Relaxed surfaces of SiFe9 (R-3m)

Miller indices refer to the conventional cell with roughly a = 4.0 Å, c = 24.7 Å. A slab's termination, or an adsorbate's site, needn't be the most stable one. Unless it was free, the lattice is the bulk crystal's, which may come from another functional.

A (0001) slab (18 Fe and 2 Si atoms, net moment 46.5 μB), relaxed in r2SCAN with the first 8 atoms held:
20
Lattice="4.0181 0 0 -2.009 3.4798 0 0 0 29.7647" pbc="T T F"
Fe 0 0 12.019
Fe 0 2.32 12.833
Fe 2.009 1.16 13.706
Fe 0 0 14.462
Si 0 2.32 15.303
Fe 2.009 1.16 16.143
Fe 0 0 16.899
Fe 0 2.32 17.773
Si 0 0 7.302
Fe 0 2.32 7.772
Fe 2.009 1.16 8.548
Fe 0 0 9.608
Fe 0 2.32 10.32
Fe 2.009 1.16 11.184
Fe 2.009 1.16 18.598
Fe 0 0 19.396
Fe 0 2.32 20.261
Fe 2.009 1.16 21.19
Fe 0 0 21.852
Fe 0 2.32 22.633

A (0001) slab (36 Fe and 4 Si atoms, net moment 92.9 μB), relaxed in r2SCAN:
40
Lattice="4.0181 0 0 0 6.9595 0 0 0 30.6054" pbc="T T F"
Si 0 6.945 7.337
Fe 2.009 5.696 7.796
Fe 0 2.409 7.944
Fe 2.009 1.06 8.596
Fe 0 4.754 8.724
Fe 2.009 3.452 9.347
Fe 0 0.027 9.643
Fe 0 2.345 10.328
Fe 2.009 5.782 10.354
Fe 2.009 1.172 11.191
Fe 0 4.639 11.199
Fe 0 0.001 12.049
Fe 2.009 3.484 11.991
Fe 0 2.331 12.818
Fe 2.009 5.796 12.84
Fe 2.009 1.166 13.697
Fe 0 4.639 13.708
Fe 0 0.005 14.478
Fe 2.009 3.477 14.45
Si 0 2.332 15.295
Si 2.009 5.788 15.31
Fe 2.009 1.155 16.127
Fe 0 4.642 16.155
Fe 2.009 3.481 16.897
Fe 0 6.953 16.908
Fe 0 2.324 17.766
Fe 2.009 5.789 17.788
Fe 2.009 1.159 18.557
Fe 0 4.636 18.614
Fe 2.009 3.481 19.406
Fe 0 6.948 19.415
Fe 0 2.337 20.251
Fe 2.009 5.774 20.277
Fe 2.009 1.133 20.962
Fe 0 4.667 21.258
Fe 2.009 3.366 21.881
Fe 0 0.1 22.009
Fe 2.009 5.711 22.661
Fe 0 2.423 22.81
Si 2.009 1.175 23.268

A (1 0 -1 10) slab (54 Fe and 6 Si atoms, net moment 140.6 μB), relaxed in r2SCAN:
60
Lattice="4.0181 0 0 0 14.2239 0 0 0 24.2916" pbc="T T F"
Fe 2.009 1.423 7.076
Fe 0 2.849 7.118
Fe 2.009 4.281 7.093
Fe 0 5.715 7.131
Fe 2.009 7.181 7.119
Fe 0 8.651 7.101
Fe 2.009 10.033 7.128
Fe 2.009 12.808 7.063
Si 0 11.435 7.165
Fe 0 14.191 7.199
Si 2.009 0 9.145
Fe 0 1.439 9.087
Fe 2.009 2.834 9.129
Fe 0 4.291 9.099
Fe 2.009 5.713 9.114
Fe 0 7.147 9.116
Fe 2.009 8.588 9.108
Fe 0 9.996 9.142
Fe 2.009 11.463 9.108
Fe 0 12.832 9.166
Fe 0 0.066 11.11
Fe 2.009 1.451 11.149
Si 0 2.876 11.121
Fe 2.009 4.296 11.117
Fe 2.009 7.126 11.131
Fe 0 8.544 11.146
Fe 2.009 9.978 11.141
Fe 0 11.41 11.145
Fe 0 5.68 11.172
Fe 2.009 12.83 11.159
Fe 2.009 0.04 13.145
Fe 2.009 2.904 13.119
Fe 0 7.133 13.142
Fe 0 9.978 13.133
Fe 2.009 11.398 13.147
Fe 0 1.458 13.16
Fe 0 4.288 13.174
Si 2.009 5.709 13.171
Fe 2.009 8.518 13.181
Fe 0 12.83 13.151
Si 0 8.584 15.147
Fe 2.009 9.976 15.126
Fe 2.009 12.812 15.15
Fe 2.009 1.438 15.175
Fe 0 2.871 15.178
Fe 2.009 4.293 15.193
Fe 0 5.75 15.162
Fe 2.009 7.145 15.205
Fe 0 11.345 15.184
Fe 0 14.22 15.184
Fe 2.009 8.617 17.093
Si 2.009 11.373 17.126
Fe 0 1.403 17.173
Fe 2.009 2.869 17.161
Fe 0 4.303 17.199
Fe 2.009 5.735 17.174
Fe 0 7.161 17.215
Fe 0 10 17.229
Fe 0 12.775 17.163
Fe 2.009 14.157 17.191

A (11-20) slab (54 Fe and 6 Si atoms, net moment 140.7 μB), relaxed in r2SCAN:
60
Lattice="6.9595 0 0 2.3198 8.2327 0 0 0 24.1852" pbc="T T F"
Fe 2.303 0.875 7.046
Fe 6.977 7.358 7.046
Si 0 0 7.111
Fe 4.648 1.588 7.123
Fe 6.983 2.457 7.073
Fe 2.313 3.316 7.068
Fe 4.64 4.116 7.076
Fe 6.967 4.917 7.068
Fe 2.297 5.775 7.073
Fe 4.632 6.645 7.123
Si 3.48 0 9.092
Fe 5.792 0.839 9.087
Fe 1.162 1.602 9.083
Fe 3.481 2.462 9.061
Fe 5.805 3.287 9.07
Fe 1.16 4.116 9.075
Fe 3.474 4.946 9.07
Fe 5.799 5.77 9.061
Fe 8.117 6.63 9.083
Fe 3.487 7.394 9.087
Si 0 0 11.074
Fe 2.318 0.845 11.091
Fe 4.638 1.601 11.089
Fe 6.96 2.471 11.092
Fe 2.319 3.287 11.088
Fe 4.64 4.116 11.089
Fe 6.961 4.946 11.088
Fe 2.32 5.762 11.092
Fe 4.642 6.632 11.089
Fe 6.961 7.388 11.091
Si 3.48 0 13.111
Fe 5.798 0.845 13.094
Fe 1.158 1.601 13.096
Fe 3.48 2.471 13.093
Fe 5.798 3.287 13.097
Fe 1.16 4.116 13.096
Fe 3.481 4.946 13.097
Fe 5.799 5.762 13.093
Fe 8.121 6.632 13.096
Fe 3.481 7.388 13.094
Si 0 0 15.093
Fe 2.313 0.839 15.098
Fe 4.642 1.602 15.103
Fe 6.961 2.462 15.125
Fe 2.325 3.287 15.115
Fe 4.64 4.116 15.111
Fe 6.954 4.946 15.115
Fe 2.319 5.77 15.125
Fe 4.638 6.63 15.103
Fe 6.967 7.394 15.098
Si 3.48 0 17.074
Fe 5.782 0.875 17.139
Fe 1.168 1.588 17.062
Fe 3.503 2.457 17.113
Fe 5.793 3.316 17.118
Fe 1.16 4.116 17.109
Fe 3.487 4.917 17.118
Fe 5.776 5.775 17.113
Fe 8.111 6.645 17.062
Fe 3.497 7.358 17.139

A (10-17) slab (45 Fe and 5 Si atoms, net moment 117.8 μB), relaxed in r2SCAN with the first 18 atoms held:
50
Lattice="4.0181 0 0 -2.009 11.563 0 0 0 26.2868" pbc="T T F"
Fe 0 8.089 11.022
Fe 2.009 9.442 11.317
Fe 0 10.878 11.529
Fe 0 0.709 11.784
Fe 2.009 2.116 12.025
Fe 0 3.524 12.266
Fe 2.009 4.917 12.521
Fe 0 6.354 12.733
Fe 2.009 7.706 13.028
Si 0 9.12 13.264
Fe 2.009 10.533 13.499
Fe 2.009 0.322 13.794
Fe 0 1.759 14.007
Fe 2.009 3.152 14.262
Fe 0 4.56 14.503
Fe 2.009 5.967 14.744
Fe 0 7.361 14.998
Fe 2.009 8.797 15.211
Fe 0 8.767 7.232
Fe 2.009 10.271 7.301
Fe 2.009 0.057 7.598
Fe 0 1.525 7.842
Fe 2.009 2.888 8.074
Si 0 4.244 8.35
Fe 2.009 5.638 8.428
Fe 0 6.949 8.895
Fe 2.009 8.375 8.912
Fe 0 9.822 9.298
Fe 2.009 11.243 9.549
Fe 2.009 1.104 9.787
Fe 0 2.492 10.059
Fe 2.009 3.95 10.259
Fe 0 5.27 10.568
Si 2.009 6.675 10.766
Fe 0 10.158 15.54
Si 0 0.036 15.719
Fe 2.009 1.386 15.983
Fe 0 2.736 16.252
Fe 2.009 4.189 16.468
Fe 0 5.588 16.74
Fe 2.009 7.017 16.985
Fe 0 8.468 17.346
Fe 2.009 9.893 17.425
Fe 0 11.284 17.716
Fe 0 1.067 18.044
Si 2.009 2.43 18.191
Fe 0 3.8 18.439
Fe 2.009 5.164 18.673
Fe 0 6.541 18.969
Fe 2.009 8.137 19.037

A (01-12) slab (36 Fe and 4 Si atoms, net moment 94.7 μB), relaxed in r2SCAN with the first 16 atoms held:
40
Lattice="4.0181 0 0 0 8.5533 0 0 0 26.8674" pbc="T T F"
Fe 2.009 3.82 11.092
Fe 0 8.104 11.094
Fe 0 1.902 11.756
Fe 2.009 6.171 11.754
Fe 0 4.288 12.429
Fe 2.009 8.517 12.415
Fe 2.009 2.389 13.099
Si 0 6.666 13.099
Fe 0 0.49 13.769
Fe 2.009 4.814 13.782
Fe 0 2.876 14.441
Fe 2.009 7.16 14.443
Fe 2.009 0.958 15.106
Fe 0 5.227 15.104
Fe 2.009 3.344 15.778
Fe 0 7.573 15.765
Fe 0 2.162 7.066
Fe 2.009 6.554 7.134
Fe 2.009 0.479 7.699
Fe 0 4.69 7.743
Fe 2.009 2.876 8.301
Fe 0 7.15 8.326
Fe 0 0.912 9.086
Fe 2.009 5.244 9.075
Fe 0 3.338 9.729
Si 2.009 7.608 9.771
Fe 2.009 1.441 10.414
Fe 0 5.757 10.431
Fe 0 1.444 16.441
Si 2.009 5.69 16.462
Fe 0 3.848 17.124
Fe 2.009 8.08 17.138
Fe 2.009 1.919 17.792
Fe 0 6.221 17.763
Fe 0 0.008 18.481
Fe 2.009 4.191 18.54
Fe 2.009 6.604 19.077
Fe 0 2.399 19.15
Si 0 4.821 19.585
Fe 2.009 0.572 19.702

A (10-11) slab (27 Fe and 3 Si atoms, net moment 72.1 μB), relaxed in r2SCAN with the first 12 atoms held:
30
Lattice="4.0181 0 0 -2.009 8.314 0 0 0 24.1372" pbc="T T F"
Fe 0 1.905 10.176
Fe 2.009 7.805 10.516
Fe 2.009 5.386 10.857
Fe 2.009 2.931 11.202
Si 2.009 0.485 11.547
Fe 0 6.354 11.892
Fe 0 3.899 12.238
Fe 0 1.48 12.578
Fe 2.009 7.38 12.918
Fe 2.009 4.885 13.27
Fe 2.009 2.39 13.621
Fe 0 8.291 13.961
Fe 0 7.247 7.21
Fe 0 4.802 7.411
Fe 0 2.33 7.804
Si 2.009 8.257 8.187
Fe 2.009 5.882 8.352
Fe 2.009 3.478 8.692
Fe 2.009 1.044 8.98
Fe 0 6.883 9.495
Fe 0 4.395 9.81
Fe 0 5.866 14.311
Fe 0 3.417 14.639
Si 0 0.944 15.048
Fe 2.009 6.801 15.4
Fe 2.009 4.359 15.741
Fe 2.009 1.971 15.949
Fe 0 7.886 16.301
Fe 0 5.449 16.675
Fe 0 2.922 16.934

A (10-14) slab (36 Fe and 4 Si atoms, net moment 94.3 μB), relaxed in r2SCAN with the first 14 atoms held:
40
Lattice="4.0181 0 0 0 9.4501 0 0 0 26.2903" pbc="T T F"
Fe 2.009 0.013 11.319
Fe 2.009 4.731 11.322
Fe 0 1.308 11.92
Si 0 6.033 11.92
Fe 2.009 2.603 12.522
Fe 2.009 7.335 12.518
Fe 0 3.881 13.133
Fe 0 8.563 13.157
Fe 2.009 0.443 13.739
Fe 2.009 5.212 13.715
Fe 0 1.721 14.35
Fe 0 6.44 14.354
Fe 2.009 3.017 14.952
Si 2.009 7.742 14.952
Fe 0 0.496 7.204
Fe 2.009 1.875 7.724
Fe 2.009 6.438 7.806
Fe 0 3.047 8.303
Fe 0 7.754 8.313
Fe 2.009 9.035 8.756
Si 2.009 4.252 8.959
Fe 0 5.608 9.335
Fe 0 0.89 9.494
Fe 2.009 2.148 10.119
Fe 2.009 6.856 10.127
Fe 0 3.506 10.688
Fe 0 8.178 10.708
Fe 0 9.015 15.548
Fe 0 4.317 15.552
Fe 2.009 0.812 16.152
Fe 2.009 5.599 16.191
Fe 0 2.136 16.75
Fe 0 6.935 16.852
Fe 2.009 8.201 17.421
Fe 2.009 3.399 17.481
Fe 0 4.697 17.918
Si 0 9.412 17.939
Fe 2.009 1.122 18.547
Fe 2.009 5.983 18.479
Fe 0 2.423 19.043

A (01-15) slab (36 Fe and 4 Si atoms, net moment 95.7 μB), relaxed in r2SCAN with the first 20 atoms held:
40
Lattice="4.0181 0 0 2.009 10.0704 0 0 0 24.1354" pbc="T T F"
Fe 4.018 0.038 9.949
Si 4.018 4.058 9.943
Fe 2.009 6.032 9.915
Fe 4.018 8.079 9.938
Fe 2.009 2.085 9.972
Fe 2.009 0.035 11.366
Fe 4.018 2.035 11.356
Fe 2.009 4.078 11.376
Fe 4.018 6.078 11.366
Fe 2.009 8.091 11.366
Fe 4.018 0.081 12.817
Si 2.009 2.054 12.788
Fe 4.018 4.028 12.76
Fe 2.009 6.075 12.783
Fe 4.018 8.104 12.794
Fe 2.009 0.031 14.201
Fe 4.018 2.074 14.221
Fe 2.009 4.074 14.211
Fe 4.018 6.087 14.211
Fe 2.009 8.101 14.21
Fe 2.009 1.99 7.148
Fe 4.018 7.917 7.139
Fe 4.018 0.016 7.153
Fe 4.018 4.155 7.155
Si 2.009 6.049 7.249
Fe 2.009 0.01 8.495
Fe 4.018 2.059 8.472
Fe 2.009 4.022 8.482
Fe 4.018 6.061 8.538
Fe 2.009 8.086 8.486
Si 4.018 0.052 15.535
Fe 2.009 2.021 15.613
Fe 4.018 4.063 15.675
Fe 2.009 6.111 15.693
Fe 4.018 8.172 15.656
Fe 2.009 4.031 17.037
Fe 4.018 6.143 17.048
Fe 2.009 0.082 17.093
Fe 4.018 2.026 17.056
Fe 2.009 8.134 17.062

A (01-18) slab (45 Fe and 5 Si atoms, net moment 118.9 μB), relaxed in r2SCAN:
50
Lattice="4.0181 0 0 0 12.405 0 0 0 25.2106" pbc="T T F"
Fe 0 3.335 7.087
Fe 0 9.573 7.157
Fe 2.009 5.336 7.592
Fe 2.009 11.413 7.554
Fe 0 1.011 7.951
Si 0 7.224 8.105
Fe 2.009 2.927 8.361
Fe 2.009 9.022 8.401
Fe 0 4.917 8.844
Fe 0 11.129 8.894
Fe 2.009 0.672 9.347
Fe 2.009 6.839 9.42
Fe 0 2.661 9.829
Fe 0 8.853 9.875
Si 2.009 4.582 10.288
Fe 2.009 10.799 10.306
Fe 0 6.518 10.739
Fe 0 0.361 10.751
Fe 2.009 2.308 11.184
Fe 2.009 8.511 11.222
Fe 0 4.265 11.673
Fe 0 10.5 11.698
Fe 2.009 6.223 12.146
Fe 2.009 0.08 12.18
Si 0 1.993 12.605
Fe 0 8.196 12.605
Fe 2.009 3.906 13.031
Fe 2.009 10.168 13.065
Fe 0 5.891 13.512
Fe 0 12.126 13.538
Fe 2.009 1.678 14.027
Fe 2.009 7.88 13.988
Fe 0 3.625 14.46
Fe 0 9.873 14.472
Fe 2.009 5.592 14.904
Si 2.009 11.809 14.922
Fe 0 7.538 15.336
Fe 0 1.325 15.382
Fe 2.009 9.552 15.79
Fe 2.009 3.315 15.864
Fe 0 5.263 16.316
Fe 0 11.474 16.367
Fe 2.009 1.059 16.85
Fe 2.009 7.369 16.809
Si 0 9.167 17.106
Fe 0 2.975 17.259
Fe 2.009 11.055 17.619
Fe 2.009 4.978 17.656
Fe 0 0.651 18.124
Fe 0 6.818 18.054

A (11-23) slab (54 Fe and 6 Si atoms, net moment 142.1 μB), relaxed in r2SCAN with the first 22 atoms held:
60
Lattice="6.9595 0 0 -1.1599 8.4743 0 0 0 25.6513" pbc="T T F"
Fe 3.48 6.705 10.774
Si 5.8 7.522 10.974
Fe 1.16 8.338 11.173
Fe 4.64 0.599 11.352
Fe 0 1.447 11.559
Fe 2.32 2.237 11.752
Fe 4.64 3.046 11.949
Fe 0 3.856 12.147
Fe 2.32 4.646 12.34
Fe 4.64 5.494 12.547
Fe 0 6.229 12.726
Si 2.32 7.045 12.925
Fe 4.64 7.862 13.125
Fe 1.16 0.122 13.304
Fe 3.48 0.971 13.511
Fe 5.8 1.761 13.704
Fe 1.16 2.57 13.901
Fe 3.48 3.379 14.099
Fe 5.8 4.169 14.291
Fe 1.16 5.018 14.499
Fe 3.48 5.752 14.678
Si 5.8 6.569 14.877
Si 6.878 0.011 7.274
Fe 2.203 0.747 7.327
Fe 4.674 1.4 7.542
Fe -0.006 2.372 7.684
Fe 2.299 3.175 7.832
Fe 4.629 3.962 8.023
Fe -0.009 4.772 8.211
Fe 2.292 5.58 8.425
Fe 4.644 6.468 8.612
Fe 0.064 7.163 8.741
Si 2.347 7.98 9.047
Fe 5.785 0.317 9.295
Fe 1.149 1.075 9.433
Fe 3.482 1.911 9.565
Fe 5.797 2.721 9.798
Fe 1.158 3.522 9.985
Fe 3.476 4.329 10.164
Fe 5.791 5.136 10.349
Fe 1.155 5.966 10.583
Fe 1.154 7.388 15.1
Fe 3.495 8.124 15.272
Fe 0.011 0.486 15.5
Fe 2.339 1.297 15.68
Fe 4.656 2.1 15.86
Fe 0.011 2.919 16.06
Fe 2.332 3.718 16.257
Fe 4.652 4.555 16.381
Fe -0.025 5.312 16.683
Si 2.287 6.125 16.842
Fe 4.637 6.909 17.111
Fe 0.033 7.704 17.225
Fe 3.546 0.051 17.429
Fe 5.825 0.881 17.64
Fe 1.189 1.681 17.809
Fe 3.546 2.473 18.006
Fe 5.846 3.383 18.137
Fe 1.293 4.131 18.339
Fe 3.683 4.898 18.48

A (0 1 -1 11) slab (54 Fe and 6 Si atoms, net moment 143.5 μB), relaxed in r2SCAN with the first 24 atoms held:
60
Lattice="4.0181 0 0 2.009 15.1846 0 0 0 26.4447" pbc="T T F"
Fe 2.009 3.771 11.074
Fe 4.018 8.061 11.304
Fe 2.009 12.307 11.466
Fe 2.009 1.37 11.632
Fe 4.018 5.639 11.828
Si 2.009 9.902 12.017
Fe 4.018 14.165 12.206
Fe 4.018 3.248 12.403
Fe 2.009 7.497 12.568
Fe 4.018 11.742 12.73
Fe 4.018 0.847 12.96
Fe 2.009 5.137 13.191
Fe 4.018 9.383 13.352
Fe 2.009 13.631 13.518
Fe 2.009 2.715 13.715
Si 4.018 6.978 13.904
Fe 2.009 11.241 14.093
Fe 2.009 0.324 14.289
Fe 4.018 4.573 14.455
Fe 2.009 8.818 14.617
Fe 4.018 13.108 14.847
Fe 4.018 2.213 15.078
Fe 2.009 6.459 15.239
Fe 4.018 10.707 15.405
Fe 4.018 5.572 7.166
Fe 4.018 3.108 7.687
Fe 2.009 7.259 7.938
Si 4.018 0.72 8.401
Fe 2.009 4.777 8.364
Fe 4.018 9.074 8.662
Fe 2.009 2.308 8.939
Fe 2.009 13.524 8.874
Fe 4.018 6.707 9.206
Fe 2.009 11.018 9.435
Fe 4.018 15.096 9.485
Fe 4.018 4.29 9.743
Fe 2.009 8.577 9.921
Si 4.018 12.759 10.079
Fe 4.018 1.943 10.382
Fe 2.009 6.166 10.517
Fe 4.018 10.422 10.656
Fe 2.009 14.688 10.883
Fe 2.009 14.958 15.556
Si 2.009 4.088 15.729
Fe 4.018 8.307 15.984
Fe 2.009 12.581 16.185
Fe 2.009 1.818 16.472
Fe 4.018 5.855 16.504
Fe 2.009 10.155 16.736
Fe 4.018 14.595 16.972
Fe 4.018 3.492 17.226
Fe 2.009 7.72 17.292
Si 4.018 1.034 17.537
Fe 4.018 12.117 17.549
Fe 2.009 5.328 17.896
Fe 4.018 9.632 18.132
Fe 2.009 13.794 18.216
Fe 4.018 7.108 18.569
Fe 2.009 11.308 18.814
Fe 2.009 8.809 19.337

A (0 1 -1 20) slab (81 Fe and 9 Si atoms, net moment 216.2 μB), relaxed in r2SCAN:
90
Lattice="4.0181 0 0 0 24.616 0 0 0 23.5442" pbc="T T F"
Fe 0 10.894 7.15
Fe 0 13.361 7.15
Fe 0 15.798 7.089
Fe 0 18.244 7.142
Fe 0 1 7.158
Fe 0 3.473 7.151
Fe 0 5.956 7.153
Fe 0 8.442 7.163
Fe 0 20.764 7.206
Si 0 23.167 7.329
Si 2.009 19.68 8.126
Fe 2.009 2.439 8.233
Fe 2.009 4.914 8.217
Fe 2.009 7.386 8.237
Fe 2.009 9.876 8.23
Fe 2.009 12.326 8.193
Fe 2.009 14.836 8.245
Fe 2.009 17.246 8.165
Fe 2.009 22.112 8.183
Fe 2.009 24.57 8.223
Fe 0 6.609 9.45
Fe 0 9.072 9.437
Fe 0 14.002 9.403
Fe 0 18.929 9.374
Fe 0 21.382 9.44
Fe 0 1.682 9.462
Fe 0 4.148 9.469
Fe 0 11.561 9.464
Si 0 16.475 9.472
Fe 0 23.871 9.544
Fe 2.009 18.055 10.505
Fe 2.009 3.327 10.645
Fe 2.009 5.775 10.617
Fe 2.009 10.709 10.589
Si 2.009 13.158 10.589
Fe 2.009 15.615 10.578
Fe 2.009 20.533 10.563
Fe 2.009 23 10.607
Fe 2.009 0.87 10.661
Fe 2.009 8.265 10.657
Fe 0 14.785 11.71
Fe 0 19.714 11.717
Fe 0 0.044 11.827
Fe 0 2.487 11.79
Fe 0 4.973 11.834
Fe 0 7.41 11.761
Si 0 9.879 11.772
Fe 0 12.349 11.784
Fe 0 17.271 11.754
Fe 0 22.187 11.772
Fe 2.009 11.494 12.887
Fe 2.009 13.983 12.927
Fe 2.009 16.432 12.899
Fe 2.009 18.889 12.883
Fe 2.009 21.375 12.937
Fe 2.009 1.703 13.039
Fe 2.009 4.144 12.966
Si 2.009 6.601 12.955
Fe 2.009 9.05 12.955
Fe 2.009 23.842 12.981
Fe 0 20.503 14
Si 0 3.283 14.072
Fe 0 5.756 14.141
Fe 0 8.197 14.08
Fe 0 10.687 14.108
Fe 0 13.149 14.094
Fe 0 15.611 14.075
Fe 0 18.077 14.083
Fe 0 22.992 14.104
Fe 0 0.829 14.17
Fe 2.009 4.922 15.299
Fe 2.009 9.882 15.315
Fe 2.009 12.373 15.307
Fe 2.009 14.844 15.328
Fe 2.009 17.32 15.312
Fe 2.009 19.804 15.322
Si 2.009 0.078 15.418
Fe 2.009 2.513 15.379
Fe 2.009 7.432 15.351
Fe 2.009 22.263 15.361
Si 0 21.208 16.215
Fe 0 23.61 16.338
Fe 0 1.515 16.402
Fe 0 6.398 16.395
Fe 0 8.865 16.394
Fe 0 11.317 16.382
Fe 0 13.802 16.391
Fe 0 16.286 16.393
Fe 0 18.758 16.387
Fe 0 3.96 16.456

A (10-10) slab (81 Fe and 9 Si atoms, net moment 215.9 μB), relaxed in r2SCAN:
90
Lattice="4.0181 0 0 0 24.6981 0 0 0 23.4194" pbc="T T F"
Fe 0 17.153 7.029
Fe 0 2.266 7.053
Fe 0 4.731 7.099
Fe 0 12.197 7.081
Fe 0 19.62 7.074
Fe 0 22.108 7.134
Fe 0 7.202 7.187
Fe 0 9.718 7.159
Fe 0 14.708 7.155
Si 0 24.546 7.293
Fe 2.009 0.923 8.144
Fe 2.009 3.332 8.128
Fe 2.009 5.818 8.144
Fe 2.009 20.631 8.148
Si 2.009 8.291 8.221
Fe 2.009 10.745 8.16
Fe 2.009 13.21 8.157
Fe 2.009 15.688 8.167
Fe 2.009 18.099 8.172
Fe 2.009 23.146 8.219
Fe 0 18.937 9.346
Fe 0 1.592 9.392
Fe 0 4.095 9.372
Fe 0 6.602 9.433
Fe 0 9.059 9.38
Fe 0 11.526 9.374
Fe 0 13.977 9.384
Si 0 16.441 9.418
Fe 0 21.407 9.386
Fe 0 23.831 9.502
Fe 2.009 2.476 10.543
Fe 2.009 4.948 10.533
Fe 2.009 9.836 10.54
Fe 2.009 14.862 10.544
Fe 2.009 17.307 10.501
Fe 2.009 19.754 10.53
Si 2.009 0.013 10.583
Fe 2.009 7.397 10.569
Fe 2.009 12.346 10.551
Fe 2.009 22.23 10.571
Fe 0 0.856 11.718
Fe 0 3.291 11.705
Fe 0 5.75 11.73
Si 0 8.233 11.71
Fe 0 10.715 11.689
Fe 0 13.174 11.714
Fe 0 15.61 11.702
Fe 0 18.068 11.656
Fe 0 20.582 11.71
Fe 0 23.095 11.763
Si 2.009 16.452 12.837
Fe 2.009 18.933 12.848
Fe 2.009 1.603 12.876
Fe 2.009 4.119 12.868
Fe 2.009 6.629 12.879
Fe 2.009 9.068 12.851
Fe 2.009 11.517 12.887
Fe 2.009 13.989 12.876
Fe 2.009 21.41 12.89
Fe 2.009 23.856 12.919
Fe 0 17.332 13.918
Si 0 0.024 14.002
Fe 0 2.488 14.035
Fe 0 4.94 14.046
Fe 0 7.406 14.039
Fe 0 9.864 13.986
Fe 0 12.37 14.047
Fe 0 14.873 14.028
Fe 0 19.756 14.033
Fe 0 22.226 14.073
Si 2.009 8.175 15.199
Fe 2.009 18.017 15.201
Fe 2.009 23.065 15.247
Fe 2.009 0.777 15.252
Fe 2.009 3.255 15.262
Fe 2.009 5.721 15.259
Fe 2.009 10.647 15.276
Fe 2.009 13.133 15.291
Fe 2.009 15.543 15.275
Fe 2.009 20.533 15.271
Si 0 16.618 16.127
Fe 0 9.263 16.232
Fe 0 1.757 16.265
Fe 0 4.268 16.338
Fe 0 6.747 16.26
Fe 0 11.735 16.32
Fe 0 19.056 16.285
Fe 0 21.544 16.345
Fe 0 14.2 16.366
Fe 0 24.01 16.391

A (2 1 -3 10) slab (81 Fe and 9 Si atoms, net moment 216.1 μB), relaxed in r2SCAN:
90
Lattice="9.4501 0 0 -1.7085 10.4927 0 0 0 23.4739" pbc="T T F"
Fe 5.663 6.223 7.035
Fe 3.587 1.982 7.142
Fe 8.3 2.002 7.126
Fe 2.299 4.089 7.12
Fe 0.913 6.123 7.124
Fe -0.379 8.229 7.118
Fe 3.118 10.333 7.148
Fe -1.545 10.419 7.142
Fe 6.9 4.129 7.211
Si 4.39 8.293 7.298
Fe 5.604 10.215 8.138
Fe 1.325 1.799 8.202
Si 6.008 1.808 8.2
Fe 0.027 3.885 8.183
Fe 4.706 3.89 8.222
Fe 3.505 6.006 8.222
Fe 8.152 5.981 8.198
Fe 2.123 8.067 8.163
Fe 0.871 10.156 8.159
Fe 6.824 8.057 8.252
Fe 3.898 1.384 9.395
Fe 8.584 1.4 9.414
Fe 2.609 3.503 9.415
Fe 7.343 3.495 9.388
Fe 1.31 5.592 9.41
Fe 0.014 7.697 9.396
Fe -1.271 9.797 9.384
Fe 3.509 9.769 9.415
Si 6.045 5.581 9.457
Fe 4.752 7.665 9.505
Fe 6.453 1.04 10.564
Fe 1.727 1.052 10.566
Fe 5.221 3.147 10.553
Fe 0.447 3.156 10.577
Fe 3.884 5.241 10.589
Fe 8.563 5.242 10.597
Fe 2.599 7.347 10.577
Fe 7.325 7.357 10.552
Fe 1.309 9.447 10.561
Si 6.025 9.451 10.589
Fe 4.318 0.697 11.727
Fe 9.043 0.719 11.713
Fe 3.017 2.799 11.737
Si 7.742 2.799 11.737
Fe 1.716 4.902 11.747
Fe 0.448 7.003 11.716
Fe -0.893 9.099 11.72
Fe 6.441 4.88 11.761
Fe 5.218 6.992 11.754
Fe 3.877 9.088 11.758
Fe 2.149 0.357 12.885
Fe 6.92 0.356 12.877
Fe 5.586 2.442 12.897
Fe 0.812 2.451 12.921
Fe 4.306 4.546 12.908
Fe -0.42 4.559 12.91
Fe 3.016 6.644 12.913
Si 7.75 6.64 12.885
Fe 1.726 8.744 12.897
Fe 6.449 8.734 12.922
Si 9.438 0.017 14.017
Fe -0.427 8.426 13.969
Fe 4.723 0.007 14.064
Fe 3.424 2.096 14.059
Fe 8.141 2.103 14.086
Fe 2.135 4.214 14.079
Fe 6.899 4.199 14.06
Fe 0.815 6.322 14.059
Fe 5.596 6.294 14.09
Fe 4.311 8.394 14.078
Fe 6.95 8.034 15.222
Fe 1.327 1.709 15.251
Fe 6.007 1.714 15.291
Si 0.025 3.791 15.274
Fe 4.708 3.8 15.272
Fe 3.454 5.935 15.315
Fe 8.171 5.876 15.336
Fe 2.202 8.024 15.311
Fe 0.819 10.085 15.252
Fe 5.623 10.11 15.275
Si -0.066 7.798 16.176
Fe 8.583 1.47 16.263
Fe 2.446 3.616 16.332
Fe 7.183 3.596 16.348
Fe 5.87 5.672 16.332
Fe 1.207 5.758 16.326
Fe 3.412 9.968 16.35
Fe 3.734 1.509 16.354
Fe 4.704 7.862 16.356
Fe -1.339 9.868 16.439
